Relaxed structures: amorphous SiO2/HfO2 with an oxide layer of 75% Sc and 25% Dy

Each slab has the added oxide between SiO2 below and HfO2 above. Learned potentials melted, quenched and relaxed it. DFT then relaxed only its middle, for up to 12 steps.

A slab (Dy2Hf24O108Sc6Si24), relaxed in r2SCAN:
164
Lattice="10.5 0 0 0 10.5 0 0 0 29" pbc="T T F"
O 5.556 5.339 5.337
O 2.915 6.08 5.364
O 3.831 10.454 5.377
O 4.749 7.971 5.458
O 6.627 9.704 5.48
O 1.243 9.675 5.611
Si 4.431 6.442 5.843
O 7.293 3.114 5.889
O 9.223 9.119 5.879
Si 5.069 9.499 5.916
O 1.045 4.351 5.998
O 0.517 7.113 5.996
Si 2.395 0.167 6.175
O 1.891 1.73 6.229
O 9.864 2.401 6.301
Si 6.113 4.17 6.335
Si 1.555 5.878 6.253
Si 0.204 8.68 6.388
Si 7.862 9.688 6.557
Si 0.844 2.901 6.734
O 4.822 3.277 6.808
Si 8.362 2.306 6.867
O 8.015 0.734 7.046
O 4.457 6.346 7.457
O 5.171 9.845 7.515
O 6.718 4.893 7.674
O 2.683 10.059 7.661
O 1.917 5.953 7.835
O 7.599 8.615 7.772
O 0.293 8.938 7.995
O 8.348 3.036 8.338
O 0.941 3.118 8.348
Si 4.509 2.993 8.387
Si 3.371 5.82 8.519
Si 4.021 10.445 8.497
O 3.85 1.557 8.586
O 0.016 0.819 8.785
Si 7.117 3.914 8.918
O 3.652 4.265 8.937
O 5.889 2.918 9.228
Si 10.493 9.802 9.285
Si 7.804 8.549 9.368
Si 0.496 2.155 9.559
O 8.076 7.011 9.676
O 3.336 6.726 9.833
O 9.063 9.428 9.889
O 4.129 9.862 10
O 6.575 9.126 10.22
O 7.565 4.602 10.289
O 1.744 1.708 10.537
O 1.106 9.646 10.508
O 9.783 2.557 10.552
Si 7.956 6.022 10.945
Si 5.359 9.613 11.117
Dy 2.677 8.026 11.305
Si 1.458 0.461 11.552
O 9.279 6.056 11.832
O 6.687 6.515 11.854
Si 9.486 1.991 12.056
O 4.632 8.546 12.1
O 5.644 0.293 12.178
O 0.103 0.812 12.341
O 2.628 10.365 12.441
O 8.129 1.317 12.516
O 9.735 3.329 12.95
O 2.656 7.011 13.18
Si 6.597 7.107 13.342
O 10.39 8.345 13.535
O 6.957 8.645 13.536
Sc 9.752 6.533 13.648
Sc 4.289 10.268 13.581
Sc 7.495 0.024 13.821
O 1.56 2.488 14.067
Si 0.336 3.506 14.089
O 5.193 6.504 14.059
O 0.739 5.107 14.175
O 7.674 6.234 14.292
Si 3.704 7.277 14.332
O 3.986 8.785 14.798
O 5.87 0.796 14.965
Hf 0.052 9.132 15.309
O 8.921 10.242 15.391
O 10.164 3.264 15.569
O 6.255 3.404 15.58
O 1.514 10.396 15.56
Hf 6.385 5.436 15.736
O 3.086 6.569 15.727
Sc 1.279 1.815 15.935
O 10.288 7.01 15.857
Si 6.158 1.891 16.132
Hf 1.362 5.509 16.083
O 2.33 3.783 16.367
O 5.751 7.047 16.581
O 7.512 1.6 17.026
O 7.88 5.391 17.068
O 5 1.817 17.357
Dy 8.972 3.375 17.477
O 5.027 4.921 17.508
O 7.868 8.577 17.549
O 10.321 8.91 17.502
O 10.309 1.543 17.563
O 10.442 5.16 17.59
Hf 4.08 7.111 17.614
Sc 8.768 10.45 17.621
O 2.514 1.579 17.666
Hf 9.084 7.004 17.731
O 5.045 9.016 17.798
Hf 3.609 3.449 17.922
O 2.489 5.748 18.133
O 2.579 8.539 18.067
Hf 3.6 10.38 18.167
O 7.393 3.48 19.068
Hf 6.523 8.639 19.083
Hf 0.977 1.677 19.198
Sc 6.311 1.716 19.218
Hf 6.314 5.132 19.158
Hf 0.905 8.907 19.184
O 7.378 10.483 19.172
Hf 0.997 5.046 19.279
O 7.596 6.78 19.281
O 2.184 3.407 19.361
O 4.942 6.928 19.517
O 10.41 7.011 19.48
O 2.136 0.002 19.566
O 10.165 3.436 19.586
O 4.857 3.511 19.643
O 10.115 10.474 19.63
O 4.791 0.228 19.676
O 0.799 1.736 21.285
O 6.049 1.736 21.283
O 0.801 5.237 21.287
O 6.051 5.238 21.285
O 0.804 8.731 21.289
O 6.051 8.734 21.285
O 3.523 1.744 21.479
O 8.772 1.735 21.477
O 3.522 5.247 21.48
O 8.773 5.239 21.481
O 3.523 8.742 21.48
O 8.775 8.736 21.48
Hf 4.638 3.495 21.767
Hf 9.888 3.487 21.767
Hf 4.64 6.993 21.769
Hf 9.892 6.988 21.772
Hf 4.638 10.492 21.766
Hf 9.889 10.487 21.767
Hf 2.053 1.742 22.869
Hf 7.3 1.736 22.867
Hf 2.052 5.243 22.872
Hf 7.303 5.237 22.87
Hf 2.055 8.74 22.873
Hf 7.304 8.736 22.87
O 0.756 3.493 23.242
O 6.006 3.491 23.241
O 0.761 6.987 23.248
O 6.011 6.988 23.243
O 0.757 10.492 23.242
O 6.005 10.49 23.241
O 3.199 3.494 23.293
O 8.448 3.485 23.29
O 3.204 6.995 23.299
O 8.453 6.988 23.297
O 3.199 10.494 23.291
O 8.448 10.486 23.291

A slab (Dy2Hf24O108Sc6Si24), relaxed in r2SCAN:
164
Lattice="10.5 0 0 0 10.5 0 0 0 29" pbc="T T F"
O 7.792 6.409 5.403
O 9.318 0.576 5.516
O 5.131 6.697 5.511
O 0.735 9.336 5.54
O 4.4 3.028 5.593
O 6.5 4.325 5.556
O 9.634 3.344 5.687
O 7.236 1.981 5.841
O 1.735 3.892 5.778
O 2.828 7.731 5.8
O 10.344 5.91 5.894
Si 6.416 5.857 5.977
Si 8.843 1.992 6.176
Si 5.953 2.95 6.158
O 9.013 8.357 6.156
Si 0.259 4.372 6.297
Si 9.833 9.723 6.253
Si 9.035 6.769 6.358
Si 2.049 9.017 6.398
Si 3.193 3.701 6.506
O 2.794 10.474 6.505
Si 3.943 6.858 6.613
O 3.531 5.275 6.987
O 3.059 2.506 7.628
O 6.294 5.914 7.607
O 9.304 1.963 7.745
O 5.747 2.725 7.747
O 4.352 7.884 7.85
Si 2.815 0.906 7.858
O 0.318 4.396 7.925
O 8.743 6.346 7.931
O 1.593 8.544 7.88
O 9.842 10.011 7.853
O 1.346 0.961 8.549
Si 10.226 0.905 8.579
O 3.918 0.04 8.743
Si 7.461 5.685 8.709
O 7.516 4.09 9.026
Si 4.268 8.98 9.039
Si 6.146 3.252 9.205
O 1.745 6.278 9.17
Si 1.002 4.844 9.32
Si 1.673 7.871 9.33
O 5.773 9.1 9.613
O 2.177 3.822 9.737
O 4.888 4.167 9.675
O 3.068 8.411 10.024
O 7.034 6.422 10.088
O 0.334 8.241 10.142
O 9.896 0.91 10.155
O 6.382 2.067 10.29
Si 3.574 3.753 10.539
O 10.4 4.941 10.51
O 3.846 2.157 10.967
Si 6.426 9.529 11.013
O 7.931 10.03 10.96
Si 9.265 0.311 11.523
Si 5.377 1.761 11.536
Si 10.157 8.027 11.596
Si 7.15 6.851 11.664
O 8.679 7.434 11.68
O 5.46 0.111 11.771
O 3.513 4.557 11.905
O 6.242 8.231 11.98
Si 10.407 5.193 12.134
O 10.226 9.558 12.212
O 0.494 6.794 12.296
O 9.022 1.375 12.651
O 1.522 1.714 12.77
O 9.077 4.638 12.819
O 6.673 5.835 12.763
O 5.431 2.498 12.916
O 1.068 4.438 12.955
Sc 3.333 2.576 13.206
Dy 2.661 6.015 13.319
O 3.025 8.362 13.645
Sc 4.66 9.493 13.675
O 3.567 0.614 13.826
Dy 10.294 2.713 13.759
Sc 1.704 10.493 13.755
Sc 7.646 5.093 14.345
O 3.346 4.002 14.633
O 1.29 6.572 15.006
O 8.585 6.642 14.967
O 0.701 1.228 15.099
O 4.068 6.346 15.096
O 5.279 9.343 15.483
O 9.338 4.139 15.585
Si 4.33 4.819 15.631
O 5.93 4.532 15.727
O 2.127 9.633 15.818
Hf 2.808 7.766 15.934
Hf 10.139 6.106 15.969
Hf 1.561 0.751 16.797
O 3.815 4.586 17.184
O 10.142 7.612 17.319
O 3.088 2.077 17.358
Hf 5.749 9.202 17.379
O 7.308 2.546 17.547
O 2.088 6.723 17.503
O 4.144 7.99 17.469
O 7.45 10.4 17.497
Sc 9.066 3.58 17.627
O 7.254 7.859 17.584
O 10.387 10.403 17.565
O 0.446 2.454 17.688
O 0.136 5.025 17.837
Sc 5.949 4.043 17.885
Hf 8.924 9.125 18.042
Hf 1.978 3.951 18.07
O 7.768 5.062 18.205
O 5.247 0.213 18.693
O 1.97 0.314 18.949
Hf 0.596 6.762 19.038
Hf 7.153 1.275 19.05
O 5.361 5.566 19.081
Hf 3.679 6.805 19.081
Hf 3.66 1.36 19.18
Hf 7.071 6.667 19.202
Hf 0.033 1.143 19.29
O 5.487 2.666 19.511
O 2.158 5.363 19.5
O 8.868 0.004 19.596
O 9.025 2.603 19.555
O 9.054 7.717 19.606
O 5.519 8.037 19.627
O 2.13 2.8 19.685
O 2.028 8.014 19.682
O 0.266 1.543 21.28
O 3.763 1.544 21.28
O 7.264 1.545 21.282
O 0.265 6.795 21.272
O 3.766 6.796 21.272
O 7.267 6.795 21.273
O 0.266 4.07 21.47
O 3.762 4.07 21.467
O 7.264 4.072 21.469
O 0.265 9.322 21.47
O 3.77 9.323 21.469
O 7.268 9.324 21.466
Hf 2.014 2.953 21.762
Hf 5.513 2.956 21.759
Hf 9.014 2.955 21.761
Hf 2.018 8.207 21.752
Hf 5.519 8.207 21.753
Hf 9.016 8.206 21.755
Hf 0.266 0.29 22.863
Hf 3.768 0.29 22.863
Hf 7.267 0.291 22.863
Hf 0.267 5.543 22.857
Hf 3.764 5.543 22.855
Hf 7.265 5.543 22.857
O 2.013 1.583 23.238
O 5.511 1.587 23.236
O 9.017 1.585 23.236
O 2.014 6.835 23.225
O 5.516 6.838 23.227
O 9.018 6.836 23.229
O 2.016 4.393 23.287
O 5.513 4.397 23.281
O 9.014 4.395 23.284
O 2.018 9.641 23.282
O 5.52 9.644 23.285
O 9.014 9.642 23.288

A slab (Dy2Hf24O108Sc6Si24), relaxed in r2SCAN:
164
Lattice="10.5 0 0 0 10.5 0 0 0 29" pbc="T T F"
O 3.676 7.601 5.328
O 5.307 5.463 5.543
O 3.082 10.198 5.462
O 2.122 2.226 5.625
O 2.661 4.949 5.619
O 0.123 4.007 5.82
O 5.762 9.239 5.835
Si 3.829 6.07 5.925
Si 4.127 9.036 6.007
O 0.396 0.261 6.053
O 7.866 4.524 6.077
O 7.292 7.121 6.069
O 8.358 9.813 6.132
Si 1.979 0.696 6.201
O 8.884 2.026 6.178
Si 1.704 3.715 6.181
Si 6.698 5.622 6.424
Si 9.169 3.607 6.502
Si 7.172 8.71 6.501
Si 9.377 0.523 6.63
O 3.804 6.419 7.508
O 4.008 9.13 7.624
O 2.336 0.606 7.796
O 1.901 3.538 7.784
O 6.119 5.39 7.976
O 9.402 3.874 8.087
O 7.287 8.563 8.135
O 9.405 0.626 8.257
O 8.967 6.445 8.371
Si 3.455 10.267 8.619
Si 4.685 5.792 8.699
Si 9.754 5.168 8.992
O 0.86 5.498 9.045
Si 8.414 7.812 9.046
O 4.608 0.813 9.142
Si 2.068 4.392 9.134
O 7.142 0.349 9.243
O 3.653 4.701 9.314
Si 8.699 0.046 9.574
O 9.335 9.015 9.589
O 2.526 9.688 9.824
O 4.984 6.796 9.889
Si 5.811 0.229 10.159
O 7.543 7.332 10.364
O 1.732 3.627 10.498
O 9.372 4.702 10.456
O 5.638 9.172 10.547
Si 6.007 7.609 10.845
O 8.859 0.619 11.107
Si 2.31 10.345 11.282
O 1.5 1.275 11.425
O 6.266 1.02 11.538
Si 1.534 2.829 11.847
O 3.752 0.001 11.906
Si 9.493 4.691 12.048
O 1.333 9.314 12.15
Si 7.716 0.784 12.286
O 5.708 7.183 12.365
O 0.045 3.325 12.477
O 7.99 4.561 12.531
O 10.269 5.997 12.579
O 2.673 3.199 12.967
O 7.557 9.895 13.163
O 7.983 1.974 13.345
Sc 1.098 6.88 13.61
Si 0.912 9.938 13.62
O 5.077 4.477 13.679
O 10.114 0.33 13.813
O 2.8 5.711 13.902
Dy 4.349 10.235 13.888
Sc 7.074 3.823 14.043
Si 3.516 4.182 13.971
O 2.158 0.42 14.084
Sc 5.433 6.589 14.213
Sc 9.829 2.266 14.277
O 5.278 1.504 14.582
O 5.806 8.618 14.605
O 1 8.651 14.603
Si 7.306 9.247 14.622
O 9.111 4.07 14.846
O 7.057 5.73 15.097
O 0.514 6.061 15.346
O 8.286 8.175 15.323
O 3.33 3.841 15.571
Hf 8.988 5.811 15.716
O 7.129 10.475 15.804
Si 6.213 1.36 15.852
O 7.167 2.676 15.948
Sc 1.892 0.527 16.045
O 0.461 2.118 15.966
Sc 2.418 5.694 16.035
O 4.053 6.973 16
O 3.621 9.936 15.997
O 5.436 1.525 17.327
Hf 3.69 8.439 17.31
O 8.951 4.551 17.486
O 9.338 7.031 17.524
Dy 7.547 8.504 17.508
O 2.28 1.815 17.631
O 1.915 7.115 17.598
O 2.107 4.425 17.726
O 1.812 9.699 17.674
Hf 0.408 2.917 17.844
O 5.577 4.255 17.807
O 5.495 9.172 17.84
O 9.336 9.725 17.757
O 9.095 2.034 17.884
Hf 3.869 3.092 17.967
Hf 7.385 3.102 17.968
Hf 0.317 8.339 18.169
O 7.191 6.759 18.911
O 3.979 6.788 18.983
Hf 5.561 0.219 19.185
Hf 9.087 5.725 19.195
Hf 2.193 0.464 19.296
Hf 9.06 0.521 19.257
O 7.158 1.581 19.293
Hf 5.582 5.659 19.278
Hf 2.101 5.788 19.253
O 0.458 1.586 19.377
O 3.978 1.639 19.407
O 0.26 4.346 19.559
O 0.327 6.887 19.605
O 7.394 9.618 19.645
O 3.764 4.304 19.687
O 7.444 4.33 19.696
O 3.739 9.587 19.663
O 0.38 9.585 19.778
O 2.087 0.227 21.345
O 5.587 0.23 21.34
O 9.078 0.229 21.342
O 2.089 5.479 21.349
O 5.591 5.482 21.351
O 9.08 5.48 21.353
O 2.091 2.95 21.538
O 5.588 2.953 21.544
O 9.086 2.954 21.541
O 2.09 8.2 21.541
O 5.593 8.2 21.544
O 9.089 8.2 21.541
Hf 0.339 4.067 21.83
Hf 3.84 4.066 21.832
Hf 7.337 4.07 21.835
Hf 0.339 9.315 21.826
Hf 3.842 9.314 21.825
Hf 7.339 9.316 21.825
Hf 2.089 1.478 22.928
Hf 5.588 1.476 22.928
Hf 9.085 1.479 22.927
Hf 2.09 6.73 22.933
Hf 5.591 6.729 22.938
Hf 9.088 6.73 22.937
O 0.331 0.182 23.298
O 3.841 0.18 23.298
O 7.334 0.183 23.299
O 0.34 5.433 23.305
O 3.839 5.432 23.307
O 7.336 5.433 23.315
O 0.34 2.623 23.35
O 3.836 2.622 23.357
O 7.337 2.625 23.357
O 0.34 7.876 23.355
O 3.84 7.874 23.355
O 7.342 7.878 23.36

A slab (Dy2Hf24O108Sc6Si24), relaxed in r2SCAN:
164
Lattice="10.5 0 0 0 10.5 0 0 0 29" pbc="T T F"
O 2.317 4.683 5.2
O 4.77 3.497 5.393
O 10.159 4.002 5.362
O 4.715 6.122 5.471
O 7.372 3.883 5.752
Si 3.841 4.795 5.793
O 1.594 2.268 5.974
Si 1.159 3.825 5.989
O 6.919 7.622 6.004
O 6.469 1.469 6.226
O 2.811 0.039 6.346
Si 6.066 3.047 6.277
Si 8.874 3.632 6.314
O 8.157 9.908 6.347
Si 5.41 7.195 6.481
O 4.389 8.449 6.549
O 8.982 2.022 6.607
O 9.612 7.793 6.761
Si 7.846 0.887 6.903
Si 8.081 8.376 6.888
Si 2.26 1.358 7.123
Si 3.17 9.232 7.24
O 3.602 4.779 7.392
O 1.856 8.238 7.406
O 1.033 4.197 7.575
O 8.996 4.578 7.637
O 5.712 3.369 7.848
O 3.384 2.216 7.935
Si 0.318 7.854 7.882
O 5.585 6.609 7.996
O 1.217 0.791 8.225
Si 4.162 3.597 8.334
O 7.567 8.204 8.448
O 7.768 0.681 8.489
Si 10.361 4.846 8.489
O 3.718 9.927 8.616
O 0.245 6.421 8.655
O 10.392 9.069 8.858
Si 6.639 7.078 9.127
Si 0.689 10.365 9.471
O 7.55 5.823 9.631
O 5.435 1.134 9.807
Si 6.968 0.833 9.855
O 4 3.912 9.929
O 9.869 4.472 10.041
Sc 3.808 0.174 10.342
O 5.968 7.756 10.425
O 10.32 0.823 10.464
O 1.83 9.908 10.543
O 7.632 2.181 10.554
Si 8.588 5.397 10.772
O 7.354 10.049 10.774
O 3.034 1.837 11.243
Dy 9.758 2.589 11.376
Si 3.86 3.221 11.451
Si 6.438 8.916 11.472
O 7.893 4.29 11.783
O 9.154 6.478 11.752
O 5.01 9.683 11.836
Si 7.031 2.863 11.944
O 5.465 3.074 11.972
Sc 1.348 0.345 12.344
O 3.133 4.026 12.646
O 7.127 8.346 12.768
O 7.996 2.084 13.001
O 0.299 1.973 13.089
O 2.973 10.388 13.271
Sc 8.123 6.854 13.441
Si 4.526 10.036 13.398
O 0.044 9.92 13.583
O 5.346 0.902 13.841
Sc 9.404 1.047 14.182
O 4.875 8.811 14.322
Sc 2.781 3.95 14.624
O 9.403 7.44 14.737
O 4.735 3.222 15.132
O 7.355 5.815 15.097
O 2.108 7.754 15.115
Si 5.161 1.68 15.255
Hf 0.437 8.768 15.256
O 0.881 4.692 15.468
O 3.604 5.498 15.546
O 9.444 2.196 15.941
O 9.411 10.182 15.931
O 1.976 2.36 16.037
Hf 5.576 5.409 16.033
O 4.029 0.743 16.051
O 6.471 1.525 16.187
Dy 3.922 8.727 16.167
O 1.774 10.098 16.155
Sc 1.901 6.289 16.517
Hf 8.924 6.425 16.517
Si 2.49 0.946 16.606
O 5.476 7.188 16.834
O 0.141 7.351 16.886
Si 9.34 0.903 16.972
Hf 0.387 3.478 16.985
O 6.103 9.663 17.311
O 9.306 4.712 17.538
Si 6.531 0.696 17.601
O 6.32 4.669 17.651
O 0.169 1.204 17.844
O 1.916 4.601 17.801
O 2.848 7.595 17.83
O 8.104 0.831 17.992
O 8.154 7.5 17.987
O 2.656 0.815 18.245
Hf 6.277 8.124 18.657
O 5.578 1.292 18.761
O 0.265 3.286 19.316
O 4.206 3.705 19.32
O 5.069 6.648 19.498
O 4.703 9.289 19.491
Hf 0.895 0.623 19.643
Hf 2.323 4.132 19.636
Hf 5.957 4.586 19.555
Hf 9.143 4.464 19.713
Hf 3.345 7.702 19.696
O 10.29 9.533 19.673
Hf 4.024 0.668 19.773
Hf 9.198 7.892 19.797
O 10.146 6.16 19.885
O 7.459 3.259 19.977
O 7.459 8.961 20.096
O 7.543 5.918 20.223
O 2.349 9.718 20.24
O 2.331 2.126 20.327
O 2.378 6.019 20.298
O 8.897 0.747 21.89
O 3.646 0.753 21.882
O 3.644 4.255 21.886
O 8.895 4.252 21.889
O 3.64 7.762 21.884
O 8.892 7.751 21.888
O 1.12 0.754 22.077
O 6.372 0.753 22.082
O 1.119 4.255 22.078
O 6.371 4.254 22.083
O 1.115 7.756 22.078
O 6.367 7.754 22.08
Hf 2.237 2.505 22.367
Hf 7.487 2.503 22.375
Hf 2.233 6.007 22.368
Hf 7.484 6.005 22.374
Hf 2.236 9.505 22.366
Hf 7.485 9.503 22.373
Hf 4.899 0.752 23.467
Hf 10.154 0.75 23.469
Hf 4.899 4.253 23.47
Hf 10.151 4.252 23.471
Hf 4.896 7.755 23.468
Hf 10.149 7.753 23.47
O 3.608 2.506 23.839
O 8.86 2.505 23.845
O 3.604 6.009 23.839
O 8.858 6.005 23.844
O 3.607 9.51 23.84
O 8.858 9.502 23.846
O 0.8 2.502 23.89
O 6.048 2.503 23.896
O 0.798 6.004 23.893
O 6.045 6.004 23.896
O 0.8 9.504 23.893
O 6.047 9.501 23.895

A slab (Dy2Hf24O108Sc6Si24), relaxed in r2SCAN:
164
Lattice="10.5 0 0 0 10.5 0 0 0 29" pbc="T T F"
O 1.498 8.148 5.26
O 4.139 8.991 5.39
O 9.318 9.075 5.362
O 6.758 9.815 5.63
O 3.448 6.298 5.68
Si 2.994 7.885 5.863
Si 0.307 8.926 6.051
O 0.81 10.486 6.155
Si 5.265 9.789 6.316
Si 8.231 9.89 6.288
O 5.073 0.924 6.491
O 8.931 0.849 6.68
O 4.364 3.748 6.721
O 0.397 2.699 6.933
Si 3.603 5.219 6.941
Si 0.012 1.104 7.043
Si 4.455 2.186 7.328
O 2.082 4.79 7.372
O 2.952 1.601 7.526
O 2.825 8.132 7.471
O 10.45 8.149 7.47
O 5.263 8.869 7.694
O 8.076 9.159 7.721
Si 1.056 3.74 8.041
O 4.382 6.175 8.049
O 8.307 6.559 8.141
Si 4.171 7.804 8.329
Si 9.045 8.014 8.299
O 0.596 0.721 8.541
O 5.297 2.321 8.727
O 6.665 4.502 8.842
O 10.365 4.466 8.848
Si 2.056 1.378 8.859
O 1.837 2.947 9.222
Si 7.536 5.79 9.339
Si 6.282 3.127 9.7
O 3.926 8.05 9.891
O 9.218 8.236 9.874
O 7.419 2.01 10.038
O 6.816 7.058 10.102
O 2.631 0.702 10.213
O 7.165 9.75 10.34
Si 10.109 4.694 10.437
O 8.536 5.228 10.522
Si 7.773 8.291 10.655
O 0.461 5.983 11.009
Si 7.391 0.717 11.06
O 5.672 3.523 11.141
O 10.286 3.278 11.151
Si 3.866 8.104 11.497
O 8.869 0.79 11.741
Si 2.45 0.339 11.787
O 3.608 9.677 12.035
O 2.537 7.341 12.07
O 6.225 0.7 12.162
O 8.195 8.048 12.178
O 5.192 7.785 12.29
O 1.121 10.091 12.268
Si 1.183 6.468 12.373
Si 6.002 3.639 12.744
Hf 9.35 2.726 12.815
O 2.786 1.546 12.854
Sc 7.967 6.052 12.952
O 9.262 4.664 13.142
O 1.623 5.109 13.108
O 6.249 5.173 13.063
Dy 9.565 9.743 13.169
O 7.335 2.819 13.271
O 0.412 7.477 13.442
Dy 5.688 9.571 13.384
O 4.851 2.885 13.585
Si 3.447 2.371 14.109
O 0.44 2.811 14.154
Sc 1.998 8.938 14.159
O 9.041 1.123 14.288
Si 1.258 4.221 14.399
O 7.592 9.147 14.37
O 2.704 3.62 14.814
O 8.386 6.651 14.859
O 3.897 9.459 14.853
O 0.641 10.134 14.861
Sc 7.278 1.89 15.183
O 3.459 1.416 15.448
O 5.903 0.401 15.482
Si 7.797 8.023 15.482
Sc 0.058 1.353 15.627
O 0.589 5.043 15.577
Sc 0.019 6.887 15.581
O 1.797 7.843 15.804
Si 4.361 0.146 15.861
O 6.117 3.185 16.091
O 9.138 8.464 16.304
O 6.511 7.841 16.456
O 8.874 2.243 16.55
O 4.208 10.195 17.461
O 1.048 1.809 17.576
O 0.263 7.054 17.741
Sc 2.041 8.222 17.759
Hf 5.67 3.607 17.862
O 3.854 4.756 17.894
O 7.55 4.754 17.902
O 3.971 7.605 17.991
Hf 5.678 8.671 18.025
O 0.544 9.706 17.973
O 7.577 9.664 18.141
Hf 9.052 3.339 18.163
O 0.401 4.278 18.18
O 4.166 2.254 18.318
Hf 2.305 3.3 18.344
Hf 9.403 8.628 18.276
O 6.968 2.27 18.735
Hf 0.63 0.695 19.353
O 9.392 1.8 19.414
Hf 0.415 5.87 19.434
Hf 3.927 6.1 19.398
O 5.976 7.254 19.412
Hf 3.851 0.647 19.478
Hf 7.643 0.618 19.523
O 2.089 7.038 19.51
O 9.055 7.105 19.547
Hf 7.441 5.86 19.567
O 2.203 1.933 19.846
O 2.348 9.879 19.822
O 5.662 10.142 19.833
O 2.263 4.607 19.943
O 5.685 4.692 19.906
O 9.141 4.584 19.998
O 9.359 9.883 19.975
O 0.492 0.56 21.598
O 3.978 0.553 21.592
O 7.497 0.555 21.597
O 0.494 5.81 21.592
O 3.994 5.806 21.596
O 7.475 5.809 21.597
O 0.488 3.287 21.795
O 3.987 3.276 21.779
O 7.482 3.282 21.785
O 0.492 8.533 21.785
O 3.991 8.529 21.787
O 7.494 8.533 21.795
Hf 2.24 4.4 22.076
Hf 5.732 4.402 22.08
Hf 9.235 4.397 22.078
Hf 5.74 9.644 22.076
Hf 2.241 9.65 22.078
Hf 9.244 9.651 22.084
Hf 0.489 1.814 23.181
Hf 3.984 1.813 23.173
Hf 7.485 1.816 23.175
Hf 0.492 7.066 23.175
Hf 3.99 7.062 23.18
Hf 7.489 7.062 23.181
O 5.735 0.522 23.54
O 2.242 5.772 23.547
O 9.238 5.772 23.544
O 2.236 0.522 23.553
O 9.242 0.523 23.555
O 2.242 2.964 23.604
O 5.732 2.962 23.604
O 9.231 2.963 23.603
O 5.735 5.77 23.558
O 2.24 8.214 23.605
O 5.739 8.212 23.607
O 9.245 8.212 23.607

A slab (Dy2Hf24O108Sc6Si24), relaxed in r2SCAN:
164
Lattice="10.5 0 0 0 10.5 0 0 0 29" pbc="T T F"
O 9.98 6.447 5.208
O 8.835 9.25 5.229
O 8.344 1.584 5.635
O 1.002 4.284 5.554
Si 9.176 7.733 5.846
O 8.813 4.104 5.949
O 4.013 0.08 6.009
O 3.7 4.014 5.971
Si 10.143 5.045 6.048
O 7.734 7.048 6.038
O 5.351 8.254 6.002
O 2.123 1.965 6.075
Si 8.335 0.041 6.157
O 6.27 3.27 6.22
Si 2.203 3.553 6.38
O 1.362 9.98 6.433
Si 7.845 2.907 6.471
O 6.756 10.362 6.497
O 5.545 5.747 6.59
Si 5.262 9.753 6.626
Si 2.582 0.539 6.662
Si 6.294 7.138 6.719
Si 5.084 4.227 6.788
O 10.095 8.07 7.143
O 9.394 0.018 7.412
Si 0.196 9.522 7.498
O 10.331 5.324 7.651
O 1.98 3.914 7.968
O 7.871 2.614 8.085
O 4.989 9.603 8.213
O 2.798 0.661 8.261
O 6.611 7.559 8.267
O 4.756 4.007 8.357
Si 0.583 4.335 8.697
O 10.26 2.956 8.87
O 0.914 9.46 8.947
Si 5.781 8.568 9.243
Si 8.758 2.838 9.384
Si 1.961 0.083 9.527
Si 4.556 3.805 9.941
O 8.335 4.236 10.046
O 4.838 7.475 10.019
O 0.776 5.107 10.1
O 6.666 9.434 10.236
O 1.205 1.323 10.269
O 4.449 2.247 10.433
O 8.929 1.608 10.495
O 3.232 4.536 10.47
O 2.8 9.811 10.644
O 5.851 4.355 10.73
O 2.499 6.996 11.045
Si 2.032 5.423 11.081
Si 7.325 4.693 11.245
Si 10.463 1.49 11.288
Si 4.109 7.263 11.434
O 7.421 6.269 11.554
Dy 7.881 10.384 11.638
O 10.228 0.079 12.005
Si 4.751 1.828 11.969
O 8.923 8.389 11.952
O 6.31 1.485 12.223
Si 3.224 9.731 12.212
O 0.059 2.748 12.266
O 4.394 8.636 12.275
O 7.873 3.882 12.543
O 4.378 6.096 12.499
O 3.801 0.678 12.569
O 1.599 5.135 12.634
Si 8.226 7.113 12.688
O 4.326 3.058 12.981
Sc 0.166 8.86 12.956
O 9.495 6.2 13.228
O 2.091 9.227 13.233
Hf 10.123 4.312 13.455
O 8.276 0.829 13.827
O 7.285 7.704 13.84
Sc 7.18 2.507 13.87
Sc 3.125 5.844 13.99
Si 4.078 2.811 14.575
O 9.959 9.373 14.658
O 8.714 3.652 14.873
O 0.879 4.116 15.043
Si 8.975 0.05 15.075
O 5.484 2.123 15.097
O 3.858 4.339 15.107
O 2.921 1.903 15.253
O 4.426 6.897 15.312
O 1.788 6.84 15.383
Dy 6.352 8.104 15.678
O 7.71 10.048 16.013
O 9.708 1.112 16.106
O 6.438 5.243 16.137
O 4.591 9.63 16.075
Sc 0.959 2.345 16.243
Hf 3.126 8.253 16.193
O 9.374 6.322 16.524
Hf 8.212 4.601 16.594
Hf 0.83 5.561 16.683
Sc 4.394 1.139 16.752
Hf 4.558 5.206 16.883
O 4.601 3.156 17.437
O 10.394 3.75 17.408
O 7.762 2.898 17.587
O 2.47 4.673 17.646
Hf 8.058 0.76 17.67
O 2.217 1.727 17.737
O 3.666 6.972 17.685
O 6.9 7.484 17.741
O 2.273 9.154 17.777
O 6.07 1.039 18.113
O 0.7 6.722 18.342
Hf 9.036 7.264 18.45
O 8.905 9.408 18.453
O 8.599 5.244 18.719
O 5.55 5.103 18.81
O 9.517 1.366 18.927
Hf 5.925 2.999 19.038
Hf 2.533 3.175 18.988
Hf 2.334 7.851 19.179
Hf 9.405 3.448 19.325
Hf 5.976 6.954 19.461
Sc 10.039 10.161 19.879
O 4.191 2.667 19.987
O 0.796 3.052 19.977
O 4.249 7.83 20.01
O 0.623 8.489 20.046
O 7.643 2.814 20.082
O 7.789 7.5 20.08
O 2.461 4.154 21.665
O 5.966 4.159 21.667
O 9.463 4.156 21.662
O 2.476 9.408 21.673
O 5.972 9.41 21.677
O 9.467 9.405 21.674
O 2.467 1.632 21.863
O 5.968 1.635 21.869
O 9.467 1.631 21.856
O 2.467 6.885 21.86
O 5.967 6.886 21.867
O 9.467 6.884 21.86
Hf 0.716 2.75 22.147
Hf 7.719 2.75 22.15
Hf 4.216 2.75 22.153
Hf 0.718 8.001 22.155
Hf 4.219 8.002 22.159
Hf 7.719 8.004 22.16
Hf 2.464 5.415 23.246
Hf 9.465 5.414 23.245
Hf 2.469 0.166 23.254
Hf 5.969 0.168 23.258
Hf 9.469 0.168 23.252
Hf 5.966 5.415 23.251
O 0.714 4.125 23.615
O 4.215 4.125 23.62
O 7.716 4.126 23.619
O 0.721 9.376 23.624
O 4.219 9.378 23.629
O 7.719 9.377 23.632
O 0.716 1.318 23.678
O 4.215 1.318 23.683
O 7.722 1.319 23.68
O 0.716 6.564 23.676
O 4.213 6.564 23.682
O 7.718 6.565 23.68
